Relaxed crystal structures

VNICl3 (P-1), relaxed in r2SCAN+D4:
{"group": "P-1", "cell": {"a": 5.921, "b": 7.626, "c": 8.368, "alpha": 61.55, "beta": 86.31, "gamma": 72.66}, "sites": [["V", "2i", 0.2442, 0.0293, 0.3517], ["N", "2i", 0.1979, 0.9118, 0.2454], ["I", "2i", 0.2085, 0.6919, 0.1829], ["Cl", "2i", 0.1509, 0.7733, 0.6389], ["Cl", "2i", 0.281, 0.3248, 0.1141], ["Cl", "2i", 0.3636, 0.1587, 0.572]]}

AlICl6 (P21), relaxed in r2SCAN+D4:
{"group": "P2_1", "cell": {"a": 6.186, "b": 13.551, "c": 6.322, "beta": 116.03}, "sites": [["Al", "2a", 1.0581, 0.987, 0.8368], ["I", "2a", 0.5249, 0.1879, 0.7038], ["Cl", "2a", 0.4122, 0.003, 0.8392], ["Cl", "2a", 0.7941, 0.0668, 0.5306], ["Cl", "2a", 0.987, 0.8337, 0.797], ["Cl", "2a", 1.0696, 1.0519, 0.1449], ["Cl", "2a", 0.3038, 0.269, 0.873], ["Cl", "2a", 0.6456, 0.3283, 0.5698]]}

IClF2 (Pnma), relaxed in r2SCAN+D4:
{"group": "Pnma", "cell": {"a": 10.791, "b": 6.71, "c": 5.135}, "sites": [["I", "4c", 0.0538, 0.25, 0.1709], ["Cl", "4c", 0.1987, 0.25, 0.5018], ["F", "8d", 0.0649, 0.5496, 0.2086]]}

AlICl4 (C2/c), relaxed in r2SCAN+D4:
{"group": "C2/c", "cell": {"a": 12.376, "b": 5.37, "c": 14.311, "beta": 126.08}, "sites": [["Al", "4e", 0, 0.0749, 0.25], ["I", "4a", 0, 0, 0], ["Cl", "8f", -0.0039, 0.3371, 0.1277], ["Cl", "8f", 0.1788, 0.8725, 0.3394]]}

GaICl4 (C2/c), relaxed in r2SCAN+D4:
{"group": "C2/c", "cell": {"a": 12.479, "b": 5.338, "c": 14.459, "beta": 126.39}, "sites": [["Ga", "4e", 0, 0.0692, 0.25], ["I", "4a", 0, 0, 0], ["Cl", "8f", -0.0057, 0.338, 0.1253], ["Cl", "8f", 0.1821, 0.8661, 0.3407]]}

Ga2ICl7 (C2), relaxed in r2SCAN+D4:
{"group": "C2", "cell": {"a": 6.498, "b": 10.17, "c": 10.952, "beta": 108.94}, "sites": [["Ga", "4c", 0.0027, 0.873, 0.1682], ["I", "2b", 0, 0.0066, 0.5], ["Cl", "2a", 0, 0.0098, 0], ["Cl", "4c", 0.1993, 0.0081, 0.3308], ["Cl", "4c", 0.1947, 0.705, 0.166], ["Cl", "4c", 0.6829, 0.8467, 0.1725]]}

Ga2ICl7 (C2), relaxed in r2SCAN+D4:
{"group": "C2", "cell": {"a": 12.581, "b": 6.387, "c": 8.541, "beta": 112.41}, "sites": [["Ga", "4c", 0.8667, 0.785, 0.7868], ["I", "2b", 0, 0.5029, 0.5], ["Cl", "2a", 0, -0.0194, 0], ["Cl", "4c", -0.0305, 0.4951, 0.7815], ["Cl", "4c", 0.836, 0.9758, 0.5708], ["Cl", "4c", 0.7371, 0.6878, 0.8724]]}

Ga2ICl7 (C2), relaxed in r2SCAN+rVV10:
{"group": "C2", "cell": {"a": 12.444, "b": 6.324, "c": 8.502, "beta": 112.68}, "sites": [["Ga", "4c", 0.8654, 0.785, 0.7858], ["I", "2b", 0, 0.5007, 0.5], ["Cl", "2a", 0, 0.9841, 0], ["Cl", "4c", 0.9705, 0.493, 0.7834], ["Cl", "4c", 0.8353, 0.9772, 0.5685], ["Cl", "4c", 0.7347, 0.6859, 0.8717]]}

NH4ICl2 (P-421m), relaxed in r2SCAN+D4:
{"group": "P-42_1m", "cell": {"a": 8.168, "c": 4.435}, "sites": [["N", "2a", 0, 0, 0], ["I", "2c", 0, 0.5, 0.3084], ["Cl", "4e", 0.2222, 0.7222, 0.3364], ["H", "8f", 0.0785, 0.0688, 0.8694]]}
